Relaxed structures: Pnma SrHfO3(001) on Pbam PbZrO3(100)

2 cells of SrHfO3(001) on 1 of PbZrO3(100), with [010] along [001]; the film is strained by +2.1% and +0.6% in the plane and −1.1% along its normal. The learned potential PET-MAD placed the film on the substrate, for up to three pairs of terminations. DFT then relaxed up to 6 Å on each side of the interface, with the rest of the substrate held and the rest of the film rigid, and the same atoms of each slab alone.

The interface (28 Hf, 168 O, 28 Pb, 28 Sr and 28 Zr atoms), relaxed in r2SCAN+rVV10:
280
Lattice="8.193 0 0 0 11.8044 0 0 0 56" pbc="T T F"
O 0.011 1.425 7.351
O 4.096 1.377 7.414
Zr 2.069 1.296 7.966
Zr 6.126 1.264 7.954
Pb 8.155 4.048 8.109
Pb 4.178 4.566 8.169
Pb 8.129 7.485 8.815
O 6.296 2.93 8.932
O 1.898 2.95 8.978
O 5.842 5.673 9.131
O 2.515 5.718 9.152
O 2.061 11.709 9.242
O 6.102 11.785 9.329
O 6.601 8.797 9.435
O 1.728 8.575 9.66
O 0.02 4.567 10.328
Pb 3.655 7.378 10.302
O 4.118 3.993 10.549
Zr 6.157 10.19 10.715
Zr 1.995 10.26 10.735
Zr 2.071 4.438 10.775
Zr 6.132 4.52 10.802
O 4.073 9.98 10.889
Pb 8.167 1.464 11.05
Pb 4.146 1.39 11.091
O 8.188 10.736 11.161
O 6.383 2.796 11.995
O 1.809 2.853 12.047
O 2.296 5.982 12.088
O 2.432 0.032 12.204
O 5.747 0.02 12.221
O 5.976 5.851 12.261
O 1.865 9.049 12.497
O 6.354 9.026 12.463
O 0 1.11 13.388
Pb 0 10.284 13.443
Pb 4.096 10.354 13.401
O 4.096 1.858 13.531
Zr 2.051 7.371 13.632
Zr 6.142 7.371 13.632
Zr 2.051 1.469 13.732
Zr 6.142 1.469 13.732
O 4.096 7.76 13.834
Pb 0 4.382 13.921
Pb 4.096 4.452 13.964
O 0 7.013 13.976
O 1.786 3.086 14.971
O 6.407 3.086 14.971
O 2.232 0 15.152
O 5.961 0 15.152
O 2.439 5.902 15.152
O 5.754 5.902 15.152
O 1.786 8.718 15.334
O 6.407 8.718 15.334
O 0 4.792 16.328
Pb 4.096 7.352 16.341
Pb 0 7.422 16.384
O 4.096 4.045 16.471
Zr 2.051 10.335 16.573
Zr 6.142 10.335 16.573
Zr 2.051 4.433 16.672
Zr 6.142 4.433 16.672
O 4.096 9.947 16.774
Pb 0 1.52 16.861
Pb 4.096 1.45 16.904
O 0 10.694 16.917
O 1.786 2.816 17.911
O 6.407 2.816 17.911
O 2.439 0 18.093
O 5.754 0 18.093
O 2.232 5.902 18.093
O 5.961 5.902 18.093
O 1.786 8.989 18.274
O 6.407 8.989 18.274
O 0 1.11 19.268
Pb 0 10.284 19.324
Pb 4.096 10.354 19.281
O 4.096 1.858 19.411
Zr 2.051 7.371 19.513
Zr 6.142 7.371 19.513
Zr 2.051 1.469 19.613
Zr 6.142 1.469 19.613
O 4.096 7.76 19.714
Pb 0 4.382 19.801
Pb 4.096 4.452 19.844
O 0 7.013 19.857
O 1.786 3.086 20.851
O 6.407 3.086 20.851
O 2.232 0 21.033
O 5.961 0 21.033
O 2.439 5.902 21.033
O 5.754 5.902 21.033
O 1.786 8.718 21.214
O 6.407 8.718 21.214
O 0 4.792 22.209
Pb 4.096 7.352 22.221
Pb 0 7.422 22.264
O 4.096 4.045 22.351
Zr 2.051 10.335 22.453
Zr 6.142 10.335 22.453
Zr 2.051 4.433 22.553
Zr 6.142 4.433 22.553
Pb 8.192 1.552 22.749
O 4.096 9.947 22.654
Pb 4.097 1.463 22.779
O 8.187 10.615 22.836
O 1.768 2.818 23.787
O 6.425 2.832 23.793
O 5.723 0.058 23.86
O 2.195 5.984 23.922
O 5.961 5.96 23.912
O 2.411 0.001 23.978
O 1.874 8.993 24.16
O 6.293 9.092 24.295
O 0.001 1.068 25.083
Pb 4.17 10.392 25.087
Pb 0.003 10.316 25.182
O 4.09 1.854 25.283
Zr 6.128 7.287 25.308
Zr 2.031 1.487 25.448
Zr 2.07 7.35 25.367
Zr 6.154 1.55 25.457
O 4.146 7.864 25.732
O 8.171 7.434 25.776
O 5.976 11.576 26.517
Pb 3.92 4.204 26.668
O 1.899 3.01 26.832
Pb 8.188 4.316 26.913
O 6.502 2.789 27.001
O 2.505 6.054 26.958
O 2.112 0.197 27.119
O 5.965 6.314 27.093
O 1.865 8.819 27.162
Pb 4.142 7.325 27.941
Pb 8.123 7.591 28.021
O 6.392 9.006 28.096
Zr 2.074 10.421 28.299
Zr 5.995 11.002 28.367
O 7.629 0.273 28.921
O 4.68 0.653 29.131
Sr 2.152 2.167 29.059
O 3.866 9.911 29.095
O 0.191 3.878 29.225
O 4.005 3.899 29.152
Sr 6.216 2.555 29.394
O 0.654 9.582 29.533
O 2.074 11.698 30.331
O 6.183 5.401 30.512
Hf 0.048 5.204 30.717
Hf 4.123 5.168 30.692
Sr 6.15 8.233 30.692
O 6.147 10.675 30.683
Hf 0.007 11.248 30.698
Hf 4.092 11.339 30.732
O 2.089 5.616 30.816
Sr 2.108 8.142 30.926
O 8.074 7.101 31.72
O 4.293 7.037 31.761
O 7.882 1.015 31.91
O 4.465 0.914 32.08
O 3.816 9.846 32.158
O 4.202 4.077 32.297
O 8.15 4.132 32.333
O 0.209 9.969 32.315
O 2.071 2.305 33.286
Hf 0.038 2.333 33.445
O 2.064 8.003 33.379
Sr 6.223 11.357 33.444
Hf 4.11 2.335 33.487
Sr 6.162 5.28 33.501
Hf 0.038 8.248 33.496
Hf 4.097 8.236 33.495
Sr 2.075 5.144 33.555
O 6.159 8.417 33.629
Sr 2.08 11.153 33.612
O 6.174 2.45 33.873
O 0.21 0.669 34.725
O 0.118 6.556 34.702
O 4.007 6.563 34.711
O 3.895 0.711 34.794
O 0.316 3.623 35.115
O 3.824 3.638 35.103
O 0.316 9.526 35.115
O 3.824 9.54 35.103
O 6.168 5.183 35.968
O 6.168 11.085 35.968
Sr 2.069 2.17 36.306
Hf 0.023 5.291 36.349
Hf 4.119 5.29 36.349
Sr 2.069 8.072 36.306
Hf 0.023 11.193 36.349
Hf 4.119 11.192 36.349
Sr 6.168 2.513 36.392
Sr 6.168 8.416 36.392
O 2.068 5.391 36.728
O 2.068 11.293 36.728
O 4.414 1.041 37.594
O 7.921 1.056 37.581
O 4.414 6.943 37.594
O 7.921 6.958 37.581
O 4.408 3.993 37.954
O 7.925 4.007 37.966
O 4.408 9.895 37.954
O 7.925 9.909 37.966
O 2.068 2.433 38.82
O 2.068 8.335 38.82
Hf 0.022 2.34 39.199
Hf 4.118 2.339 39.2
Sr 2.071 5.122 39.243
Sr 6.167 5.463 39.157
Hf 0.022 8.242 39.199
Hf 4.118 8.241 39.2
Sr 2.071 11.024 39.243
Sr 6.167 11.365 39.157
O 6.168 2.24 39.58
O 6.168 8.142 39.58
O 0.312 0.671 40.432
O 3.828 0.686 40.445
O 0.312 6.574 40.432
O 3.828 6.589 40.445
O 0.316 3.623 40.816
O 3.824 3.638 40.804
O 0.316 9.526 40.816
O 3.824 9.54 40.804
O 6.168 5.183 41.669
O 6.168 11.085 41.669
Sr 2.069 2.17 42.007
Hf 4.119 5.29 42.05
Sr 2.069 8.072 42.007
Hf 4.119 11.192 42.05
Sr 6.168 2.513 42.094
Hf 0.023 5.291 42.05
Sr 6.168 8.416 42.094
Hf 0.023 11.193 42.05
O 2.068 5.391 42.429
O 2.068 11.293 42.429
O 4.414 1.041 43.295
O 7.921 1.056 43.282
O 4.414 6.943 43.295
O 7.921 6.958 43.282
O 4.408 3.993 43.655
O 7.925 4.007 43.667
O 4.408 9.895 43.655
O 7.925 9.909 43.667
O 2.07 2.457 44.563
O 2.07 8.36 44.563
Hf 0.011 2.376 44.931
Hf 4.126 2.372 44.932
Sr 2.069 5.08 44.909
Sr 6.163 5.476 44.851
Hf 0.011 8.278 44.931
Hf 4.126 8.275 44.932
Sr 2.069 10.982 44.909
Sr 6.163 11.379 44.851
O 6.166 2.175 45.292
O 6.166 8.077 45.292
O 0.255 0.536 45.967
O 3.881 0.536 45.972
O 0.255 6.438 45.967
O 3.881 6.439 45.972
O 0.19 3.578 46.579
O 3.952 3.579 46.578
O 0.19 9.48 46.579
O 3.952 9.481 46.578
O 6.168 5.12 47.696
Hf 0.062 5.543 47.691
Hf 4.077 5.543 47.694
O 6.168 11.022 47.696
Hf 0.062 11.445 47.691
Hf 4.077 11.445 47.694
Sr 6.167 2.509 47.816
Sr 6.167 8.411 47.816
Sr 2.071 2.476 47.956
Sr 2.071 8.378 47.956
O 2.07 5.09 48.078
O 2.07 10.992 48.078
O 4.168 1.31 48.649
O 8.171 1.311 48.646
O 4.168 7.212 48.649
O 8.171 7.213 48.646

The strained slab of Pnma SrHfO3(001) alone (28 Hf, 84 O and 28 Sr atoms), relaxed in r2SCAN+rVV10:
140
Lattice="8.193 0 0 0 11.8044 0 0 0 32" pbc="T T F"
O 4.072 3.398 6.548
O 4.072 9.3 6.548
O 0.065 3.398 6.551
O 0.066 9.301 6.551
O 6.166 5.508 7.126
O 6.166 11.409 7.125
Sr 6.165 2.208 7.225
Sr 6.165 8.112 7.227
Sr 2.069 2.182 7.386
Sr 2.068 8.083 7.386
Hf 4.16 5.057 7.515
Hf 8.171 5.058 7.519
O 2.069 5.457 7.525
Hf 4.16 10.959 7.515
Hf 8.171 10.96 7.518
O 2.069 11.36 7.525
O 4.283 1.114 8.615
O 8.048 1.115 8.614
O 4.282 7.016 8.615
O 8.049 7.018 8.614
O 4.362 4.156 9.229
O 7.972 4.158 9.234
O 4.362 10.059 9.229
O 7.972 10.06 9.234
O 2.069 2.519 9.899
O 2.069 8.422 9.898
Hf 0.03 2.32 10.272
Hf 4.108 2.321 10.271
Sr 6.165 5.527 10.297
Hf 0.031 8.222 10.272
Hf 4.108 8.224 10.271
Sr 6.165 11.429 10.297
Sr 2.071 5.12 10.351
Sr 2.071 11.023 10.35
O 6.165 2.23 10.633
O 6.166 8.132 10.633
O 0.312 0.692 11.528
O 3.826 0.701 11.536
O 0.313 6.594 11.528
O 3.826 6.603 11.536
O 0.315 3.624 11.918
O 3.822 3.639 11.905
O 0.315 9.527 11.918
O 3.822 9.541 11.905
O 6.167 5.184 12.771
O 6.167 11.086 12.771
Sr 2.067 2.171 13.109
Sr 2.067 8.073 13.109
Sr 6.166 2.514 13.195
Hf 0.021 5.292 13.152
Hf 4.117 5.291 13.152
Sr 6.166 8.417 13.195
Hf 0.021 11.194 13.152
Hf 4.117 11.193 13.152
O 2.067 5.392 13.531
O 2.067 11.294 13.531
O 4.412 1.042 14.397
O 7.919 1.057 14.384
O 4.412 6.944 14.397
O 7.919 6.959 14.384
O 4.406 3.994 14.757
O 7.923 4.008 14.769
O 4.406 9.896 14.757
O 7.923 9.91 14.769
O 2.067 2.434 15.623
O 2.067 8.336 15.623
Hf 0.02 2.341 16.002
Hf 4.117 2.34 16.003
Sr 2.069 5.123 16.045
Sr 6.165 5.464 15.96
Hf 0.02 8.243 16.002
Hf 4.117 8.242 16.003
Sr 2.069 11.025 16.045
Sr 6.165 11.366 15.96
O 6.166 2.24 16.383
O 6.166 8.143 16.383
O 0.31 0.672 17.235
O 3.826 0.688 17.248
O 0.31 6.575 17.235
O 3.826 6.59 17.248
O 0.315 3.624 17.619
O 3.822 3.639 17.606
O 0.315 9.527 17.619
O 3.822 9.541 17.606
O 6.167 5.184 18.472
O 6.167 11.086 18.472
Sr 2.067 2.171 18.81
Sr 2.067 8.073 18.81
Sr 6.166 2.514 18.896
Hf 0.021 5.292 18.853
Hf 4.117 5.291 18.853
Sr 6.166 8.417 18.896
Hf 0.021 11.194 18.853
Hf 4.117 11.193 18.853
O 2.067 5.392 19.232
O 2.067 11.294 19.232
O 4.412 1.042 20.098
O 7.919 1.057 20.085
O 4.412 6.944 20.098
O 7.919 6.959 20.085
O 4.406 3.994 20.458
O 7.923 4.008 20.47
O 4.406 9.896 20.458
O 7.923 9.91 20.47
O 2.068 2.458 21.366
O 2.068 8.361 21.366
Hf 0.009 2.377 21.733
Hf 4.124 2.373 21.734
Sr 2.067 5.081 21.712
Sr 6.161 5.477 21.653
Hf 0.009 8.279 21.733
Hf 4.124 8.276 21.734
Sr 2.067 10.983 21.712
Sr 6.161 11.38 21.653
O 6.165 2.176 22.095
O 6.165 8.078 22.095
O 0.253 0.537 22.769
O 3.879 0.537 22.775
O 0.253 6.439 22.769
O 3.879 6.44 22.775
O 0.188 3.579 23.382
O 3.951 3.579 23.381
O 0.188 9.481 23.382
O 3.951 9.482 23.381
O 6.166 5.12 24.499
Hf 0.06 5.544 24.494
Hf 4.075 5.544 24.497
O 6.166 11.023 24.499
Hf 0.06 11.446 24.494
Hf 4.075 11.446 24.497
Sr 6.165 2.51 24.618
Sr 6.165 8.412 24.618
Sr 2.069 2.477 24.759
Sr 2.069 8.379 24.759
O 2.068 5.091 24.88
O 2.068 10.993 24.88
O 8.169 1.312 25.448
O 8.169 7.214 25.448
O 4.166 1.311 25.451
O 4.166 7.213 25.451

The interface (28 Hf, 168 O, 28 Pb, 28 Sr and 28 Zr atoms), relaxed in r2SCAN+rVV10:
280
Lattice="8.193 0 0 0 11.8044 0 0 0 56" pbc="T T F"
O 0.011 1.425 7.16
O 4.096 1.377 7.223
Zr 2.069 1.296 7.775
Zr 6.126 1.264 7.763
Pb 8.155 4.048 7.918
Pb 4.178 4.566 7.978
Pb 8.129 7.485 8.624
O 6.296 2.93 8.741
O 1.898 2.95 8.787
O 5.842 5.673 8.94
O 2.515 5.718 8.961
O 2.061 11.709 9.051
O 6.102 11.785 9.138
O 6.601 8.797 9.244
O 1.728 8.575 9.469
O 0.02 4.567 10.137
Pb 3.655 7.378 10.111
O 4.118 3.993 10.358
Zr 6.157 10.19 10.524
Zr 1.995 10.26 10.544
Zr 2.071 4.438 10.584
Zr 6.132 4.52 10.611
O 4.073 9.98 10.698
Pb 4.146 1.39 10.9
Pb 8.167 1.464 10.859
O 8.188 10.736 10.97
O 6.383 2.796 11.804
O 1.809 2.853 11.856
O 2.296 5.982 11.897
O 2.432 0.032 12.013
O 5.747 0.02 12.03
O 5.976 5.851 12.07
O 1.865 9.049 12.306
O 6.354 9.026 12.272
O 0 1.11 13.197
Pb 4.096 10.354 13.21
O 4.096 1.858 13.339
Pb 0 10.284 13.252
Zr 2.051 7.371 13.441
Zr 6.142 7.371 13.441
Zr 2.051 1.469 13.541
Zr 6.142 1.469 13.541
O 4.096 7.76 13.643
Pb 0 4.382 13.73
Pb 4.096 4.452 13.773
O 0 7.013 13.785
O 1.786 3.086 14.78
O 6.407 3.086 14.78
O 2.232 0 14.961
O 5.961 0 14.961
O 2.439 5.902 14.961
O 5.754 5.902 14.961
O 1.786 8.718 15.143
O 6.407 8.718 15.143
O 0 4.792 16.137
Pb 4.096 7.352 16.15
Pb 0 7.422 16.193
O 4.096 4.045 16.28
Zr 2.051 10.335 16.381
Zr 6.142 10.335 16.381
Zr 2.051 4.433 16.481
Zr 6.142 4.433 16.481
O 4.096 9.947 16.583
Pb 0 1.52 16.67
Pb 4.096 1.45 16.713
O 0 10.694 16.726
O 1.786 2.816 17.72
O 6.407 2.816 17.72
O 2.439 0 17.901
O 5.754 0 17.901
O 2.232 5.902 17.901
O 5.961 5.902 17.901
O 1.786 8.989 18.083
O 6.407 8.989 18.083
O 0 1.11 19.077
Pb 0 10.284 19.133
Pb 4.096 10.354 19.09
O 4.096 1.858 19.22
Zr 2.051 7.371 19.322
Zr 6.142 7.371 19.322
Zr 2.051 1.469 19.422
Zr 6.142 1.469 19.422
O 4.096 7.76 19.523
Pb 0 4.382 19.61
Pb 4.096 4.452 19.653
O 0 7.013 19.666
O 1.786 3.086 20.66
O 6.407 3.086 20.66
O 2.232 0 20.842
O 5.961 0 20.842
O 2.439 5.902 20.842
O 5.754 5.902 20.842
O 1.786 8.718 21.023
O 6.407 8.718 21.023
O 0 4.792 22.018
Pb 4.096 7.352 22.03
Pb 0 7.422 22.073
O 4.096 4.045 22.16
Zr 2.051 10.335 22.262
Zr 6.142 10.335 22.262
Zr 2.051 4.433 22.362
Zr 6.142 4.433 22.362
O 4.096 9.947 22.463
Pb 4.146 1.495 22.589
Pb 8.184 1.585 22.613
O 8.183 10.653 22.609
O 1.766 2.842 23.635
O 6.353 2.792 23.567
O 2.123 5.979 23.71
O 5.703 0.042 23.757
O 6.101 5.852 23.781
O 1.789 8.983 23.922
O 2.391 11.776 23.896
O 6.292 9.104 24.064
O 4.062 1.974 24.933
Pb 4.21 10.36 24.888
Pb 0.074 10.169 25
O 8.187 1.334 25.098
Zr 6.152 7.289 25.061
Zr 2.105 7.34 25.18
O 4.135 7.636 25.187
Zr 2.038 1.491 25.298
Zr 6.148 1.565 25.342
O 8.146 7.784 25.561
Pb 4.163 4.123 25.885
O 5.872 11.714 26.541
O 2.216 3.035 26.73
O 5.892 2.964 26.728
Pb 0.271 4.264 26.688
O 1.724 6.079 26.747
O 6.208 6.522 26.94
O 2.008 8.974 26.861
O 2.115 0.288 27.05
Pb 0.053 7.483 27.77
Pb 4.509 7.838 27.796
Zr 2.199 10.439 28.127
O 6.479 9.224 28.191
Zr 6.099 11.209 28.388
Sr 2.045 2.026 28.921
O 4.068 10.175 28.875
O 0.219 3.779 29.045
O 7.793 0.408 29.088
O 0.872 9.55 29.403
O 4.907 0.822 29.463
O 4.559 7.095 29.907
O 2.234 11.658 30.232
Sr 6.472 2.426 30.349
O 2.327 5.406 30.43
Hf 0.333 5 30.613
Sr 6.524 8.267 30.643
Hf 0.253 11.092 30.687
O 6.417 5.085 30.812
Hf 4.339 5.35 30.836
Sr 2.272 7.986 30.795
O 6.328 10.731 30.839
Hf 4.191 11.226 30.755
O 4.2 3.469 31.716
O 3.914 9.459 31.893
O 0.485 3.647 31.975
O 0.348 6.684 31.981
O 0.564 9.571 32.049
O 0.31 0.572 32.26
O 4.173 0.464 32.443
O 4.141 6.322 32.503
O 6.386 2.231 33.116
O 6.351 8.138 33.144
Hf 4.329 2.283 33.411
Hf 0.234 2.234 33.481
Sr 2.239 4.997 33.505
Sr 6.401 5.31 33.517
Hf 0.21 8.174 33.506
Hf 4.329 8.188 33.535
Sr 2.235 10.994 33.512
Sr 6.365 11.294 33.524
O 2.263 8.134 33.843
O 2.28 2.34 33.867
O 4.572 3.949 34.696
O 4.575 9.817 34.747
O 8.159 3.921 34.751
O 8.141 9.805 34.778
O 4.621 0.988 35.119
O 8.129 0.973 35.107
O 4.621 6.89 35.119
O 8.129 6.875 35.107
O 2.28 5.33 35.972
O 2.28 11.232 35.972
Sr 6.374 2.441 36.31
Sr 6.374 8.343 36.31
Sr 2.28 2.098 36.397
Hf 0.231 5.223 36.353
Hf 4.328 5.222 36.354
Sr 2.28 8 36.397
Hf 0.231 11.126 36.353
Hf 4.328 11.124 36.354
O 6.374 5.122 36.732
O 6.374 11.024 36.732
O 0.526 3.57 37.599
O 4.033 3.555 37.585
O 0.526 9.472 37.599
O 4.033 9.457 37.585
O 0.52 0.618 37.958
O 4.037 0.604 37.97
O 0.52 6.52 37.958
O 4.037 6.506 37.97
O 6.373 2.178 38.824
O 6.373 8.081 38.824
Hf 0.23 2.272 39.204
Hf 4.327 2.271 39.203
Sr 2.279 5.05 39.161
Sr 6.376 5.391 39.247
Hf 0.23 8.174 39.204
Hf 4.327 8.173 39.203
Sr 2.279 10.953 39.161
Sr 6.376 11.293 39.247
O 2.28 2.371 39.584
O 2.28 8.274 39.584
O 4.617 3.939 40.436
O 8.133 3.924 40.449
O 4.617 9.842 40.436
O 8.133 9.827 40.449
O 4.621 0.988 40.82
O 8.129 0.973 40.808
O 4.621 6.89 40.82
O 8.129 6.875 40.808
O 2.28 5.33 41.673
O 2.28 11.232 41.673
Sr 6.374 2.441 42.011
Sr 6.374 8.343 42.011
Sr 2.28 2.098 42.098
Hf 0.231 5.223 42.054
Hf 4.328 5.222 42.055
Sr 2.28 8 42.098
Hf 0.231 11.126 42.054
Hf 4.328 11.124 42.055
O 6.374 5.122 42.433
O 6.374 11.024 42.433
O 0.526 3.57 43.3
O 4.033 3.555 43.286
O 0.526 9.472 43.3
O 4.033 9.457 43.286
O 0.52 0.618 43.66
O 4.037 0.604 43.671
O 0.52 6.52 43.66
O 4.037 6.506 43.671
O 6.365 2.281 44.541
O 6.365 8.184 44.541
Hf 4.321 2.227 44.926
Hf 0.231 2.298 44.915
Sr 2.265 5.085 44.908
Sr 6.4 5.308 44.923
Hf 4.321 8.129 44.926
Hf 0.231 8.2 44.915
Sr 2.265 10.987 44.908
Sr 6.4 11.21 44.923
O 2.277 2.32 45.275
O 2.277 8.223 45.275
O 4.493 4.068 45.98
O 4.493 9.97 45.98
O 8.05 0.736 46.222
O 8.05 6.638 46.222
O 0.064 3.717 46.416
O 0.064 9.62 46.416
O 4.568 1.061 46.632
O 4.568 6.963 46.632
O 2.276 5.351 47.616
O 2.276 11.253 47.616
Hf 4.356 4.993 47.697
Hf 4.356 10.895 47.697
Sr 2.31 2.211 47.812
Hf 0.173 5.549 47.785
Sr 2.31 8.113 47.812
Hf 0.173 11.451 47.785
Sr 6.409 2.371 47.884
Sr 6.409 8.273 47.884
O 6.383 5.121 48.068
O 6.383 11.023 48.068
O 4.228 3.346 48.695
O 4.228 9.249 48.695
O 0.266 1.276 48.828
O 0.266 7.178 48.828

The strained slab of Pnma SrHfO3(001) alone (28 Hf, 84 O and 28 Sr atoms), relaxed in r2SCAN+rVV10:
140
Lattice="8.193 0 0 0 11.8044 0 0 0 33.6" pbc="T T F"
O 0.202 3.299 7.201
O 0.202 9.202 7.201
O 4.427 1.182 7.27
O 4.427 7.086 7.271
O 2.26 5.351 7.954
O 2.259 11.253 7.955
Sr 2.242 2.172 8.099
Sr 2.241 8.075 8.1
Sr 6.346 2.327 8.188
Hf 0.275 4.93 8.229
Sr 6.348 8.227 8.188
Hf 0.275 10.832 8.229
Hf 4.299 5.454 8.28
Hf 4.299 11.355 8.281
O 6.37 5.111 8.376
O 6.37 11.012 8.377
O 4.075 3.485 9.336
O 4.074 9.388 9.338
O 0.351 0.898 9.527
O 0.351 6.801 9.526
O 0.546 3.898 9.838
O 0.546 9.8 9.837
O 4.177 0.49 9.988
O 4.177 6.392 9.988
O 6.361 2.265 10.723
O 6.361 8.166 10.723
Hf 0.215 2.271 11.08
Hf 4.323 2.324 11.054
Sr 2.288 5.171 11.068
Sr 6.392 5.353 11.084
Hf 0.215 8.173 11.08
Hf 4.323 8.226 11.054
Sr 2.289 11.071 11.068
Sr 6.392 11.256 11.084
O 2.272 2.247 11.414
O 2.272 8.148 11.415
O 4.553 3.971 12.27
O 4.553 9.872 12.27
O 8.095 3.885 12.411
O 8.095 9.787 12.41
O 4.613 0.999 12.691
O 8.121 0.984 12.679
O 4.613 6.901 12.691
O 8.121 6.887 12.679
O 2.272 5.342 13.544
O 2.272 11.244 13.544
Sr 6.366 2.453 13.883
Hf 0.223 5.235 13.925
Hf 4.319 5.234 13.926
Sr 6.366 8.355 13.883
Hf 0.223 11.137 13.925
Hf 4.319 11.136 13.926
Sr 2.271 2.109 13.969
Sr 2.271 8.011 13.969
O 6.365 5.134 14.305
O 6.365 11.036 14.305
O 0.518 3.582 15.171
O 4.024 3.567 15.158
O 0.518 9.484 15.171
O 4.024 9.469 15.158
O 0.512 0.629 15.531
O 4.029 0.615 15.542
O 0.512 6.532 15.531
O 4.029 6.518 15.542
O 6.365 2.19 16.397
O 6.365 8.092 16.397
Sr 2.271 5.062 16.734
Sr 2.271 10.964 16.734
Hf 0.222 2.284 16.776
Hf 4.319 2.282 16.776
Sr 6.368 5.403 16.819
Hf 0.222 8.186 16.776
Hf 4.319 8.184 16.776
Sr 6.368 11.305 16.819
O 2.272 2.383 17.157
O 2.272 8.285 17.157
O 8.125 3.936 18.021
O 4.609 3.951 18.009
O 8.125 9.838 18.021
O 4.609 9.853 18.009
O 4.613 0.999 18.392
O 8.121 0.984 18.38
O 4.613 6.901 18.392
O 8.121 6.887 18.38
O 2.272 5.342 19.245
O 2.272 11.244 19.245
Sr 6.366 2.453 19.584
Hf 0.223 5.235 19.626
Hf 4.319 5.234 19.627
Sr 6.366 8.355 19.584
Hf 0.223 11.137 19.626
Hf 4.319 11.136 19.627
Sr 2.271 2.109 19.67
Sr 2.271 8.011 19.67
O 6.365 5.134 20.006
O 6.365 11.036 20.006
O 0.518 3.582 20.872
O 4.024 3.567 20.859
O 0.518 9.484 20.872
O 4.024 9.469 20.859
O 0.512 0.629 21.232
O 4.029 0.615 21.243
O 0.512 6.532 21.232
O 4.029 6.518 21.243
O 6.357 2.293 22.113
O 6.357 8.195 22.113
Hf 4.313 2.238 22.499
Hf 0.223 2.31 22.488
Sr 2.257 5.096 22.48
Sr 6.392 5.32 22.495
Hf 4.313 8.14 22.499
Hf 0.223 8.212 22.488
Sr 2.257 10.998 22.48
Sr 6.392 11.222 22.495
O 2.269 2.332 22.847
O 2.269 8.234 22.847
O 4.485 4.08 23.552
O 4.485 9.982 23.552
O 8.042 0.747 23.794
O 8.042 6.65 23.794
O 0.056 3.729 23.988
O 0.056 9.631 23.988
O 4.56 1.073 24.204
O 4.56 6.975 24.204
O 2.268 5.362 25.188
O 2.268 11.265 25.188
Hf 4.347 5.004 25.269
Hf 4.347 10.906 25.269
Sr 2.302 2.223 25.384
Hf 0.165 5.561 25.357
Sr 2.302 8.125 25.384
Hf 0.165 11.463 25.357
Sr 6.401 2.383 25.456
Sr 6.401 8.285 25.456
O 6.375 5.133 25.641
O 6.375 11.035 25.641
O 4.219 3.358 26.268
O 4.219 9.26 26.268
O 0.258 1.288 26.401
O 0.258 7.19 26.401
